Relaxed structures: F-43m InAs(110) on C2/m As2Te3(201)

6 cells of InAs(110) on 3 of As2Te3(201), with [001] along [010]; the film is strained by −0.2% and −0.9% in the plane and +0.6% along its normal. The learned potential PET-MAD placed the film on the substrate, for up to three pairs of terminations. DFT then relaxed up to 6 Å on each side of the interface, with the rest of the substrate held and the rest of the film rigid, and the same atoms of each slab alone.

The strained slab of F-43m InAs(110) alone (66 As and 66 In atoms), relaxed in r2SCAN+rVV10:
132
Lattice="-12.0649 0 0 -6.0325 -12.8839 0 0 0 35.84" pbc="T T F"
As -15.249 -9.68 6.844
As -9.216 -9.68 6.843
As -9.216 -5.386 6.844
As -3.183 -5.384 6.844
As -9.216 -1.091 6.842
As -3.184 -1.09 6.842
In -13.96 -11.825 7.574
In -7.927 -11.825 7.575
In -13.96 -7.53 7.575
In -7.927 -7.53 7.575
In -7.927 -3.236 7.576
In -1.895 -3.235 7.574
In -16.525 -9.681 9.174
In -10.493 -9.68 9.173
In -10.493 -5.386 9.174
In -4.461 -5.385 9.174
In -10.492 -1.092 9.172
In -4.461 -1.091 9.173
As -12.012 -11.828 9.294
As -5.978 -11.829 9.294
As -12.012 -7.534 9.294
As -5.979 -7.534 9.294
As -12.01 -3.239 9.293
As -5.978 -3.238 9.294
As -15.066 -9.676 11.4
As -9.033 -9.678 11.4
As -9.034 -5.382 11.4
As -3.002 -5.382 11.4
As -9.034 -1.089 11.4
As -3.002 -1.089 11.399
In -13.541 -11.824 11.459
In -7.508 -11.826 11.459
In -13.541 -7.529 11.458
In -7.509 -7.53 11.458
In -13.54 -3.236 11.458
In -7.509 -3.237 11.458
As -12.019 -11.827 13.587
As -5.987 -11.827 13.587
In -16.535 -9.681 13.587
In -10.502 -9.681 13.587
As -12.019 -7.533 13.587
As -5.987 -7.533 13.587
In -10.502 -5.386 13.587
In -4.47 -5.386 13.587
As -12.019 -3.238 13.587
As -5.987 -3.238 13.587
In -10.502 -1.091 13.587
In -4.47 -1.091 13.587
In -13.518 -11.828 15.753
In -7.486 -11.828 15.753
As -15.036 -9.68 15.752
As -9.003 -9.68 15.752
In -13.518 -7.533 15.753
In -7.486 -7.533 15.753
As -9.003 -5.385 15.752
As -2.971 -5.385 15.752
In -13.518 -3.239 15.753
In -7.486 -3.239 15.753
As -9.003 -1.091 15.752
As -2.971 -1.091 15.752
As -12.019 -11.827 17.918
As -5.987 -11.827 17.918
In -16.535 -9.681 17.919
In -10.502 -9.681 17.919
As -12.019 -7.533 17.918
As -5.987 -7.533 17.918
In -10.502 -5.386 17.919
In -4.47 -5.386 17.919
As -12.019 -3.238 17.918
As -5.987 -3.238 17.918
In -10.502 -1.091 17.919
In -4.47 -1.091 17.919
In -13.518 -11.828 20.084
In -7.486 -11.828 20.084
As -15.036 -9.68 20.084
As -9.003 -9.68 20.084
In -13.518 -7.533 20.084
In -7.486 -7.533 20.084
As -9.003 -5.385 20.084
As -2.971 -5.385 20.084
In -13.518 -3.239 20.084
In -7.486 -3.239 20.084
As -9.003 -1.091 20.084
As -2.971 -1.091 20.084
As -12.019 -11.827 22.25
As -5.987 -11.827 22.25
As -12.019 -7.533 22.25
As -5.987 -7.533 22.25
As -12.019 -3.238 22.25
As -5.987 -3.238 22.25
In -16.535 -9.681 22.25
In -10.502 -9.681 22.25
In -10.502 -5.386 22.25
In -4.47 -5.386 22.25
In -10.502 -1.091 22.25
In -4.47 -1.091 22.25
In -13.545 -11.825 24.378
In -7.512 -11.825 24.378
As -15.068 -9.678 24.441
As -9.036 -9.678 24.441
In -13.545 -7.53 24.378
In -7.512 -7.53 24.378
As -9.036 -5.383 24.441
As -3.003 -5.383 24.441
In -13.545 -3.236 24.378
In -7.512 -3.236 24.378
As -9.035 -1.088 24.441
As -3.003 -1.088 24.441
As -12.014 -11.829 26.545
As -5.982 -11.829 26.545
As -12.014 -7.534 26.545
As -5.982 -7.534 26.545
As -12.014 -3.239 26.545
As -5.982 -3.239 26.545
In -16.529 -9.681 26.664
In -10.496 -9.681 26.664
In -10.496 -5.386 26.664
In -4.464 -5.386 26.664
In -10.496 -1.091 26.664
In -4.464 -1.091 26.664
In -13.964 -11.824 28.264
In -7.932 -11.824 28.264
In -13.964 -7.529 28.264
In -7.932 -7.529 28.264
In -7.932 -3.235 28.264
In -1.899 -3.235 28.264
As -15.252 -9.679 28.998
As -9.219 -9.679 28.998
As -9.219 -5.384 28.998
As -3.187 -5.384 28.998
As -9.219 -1.09 28.998
As -3.187 -1.09 28.998
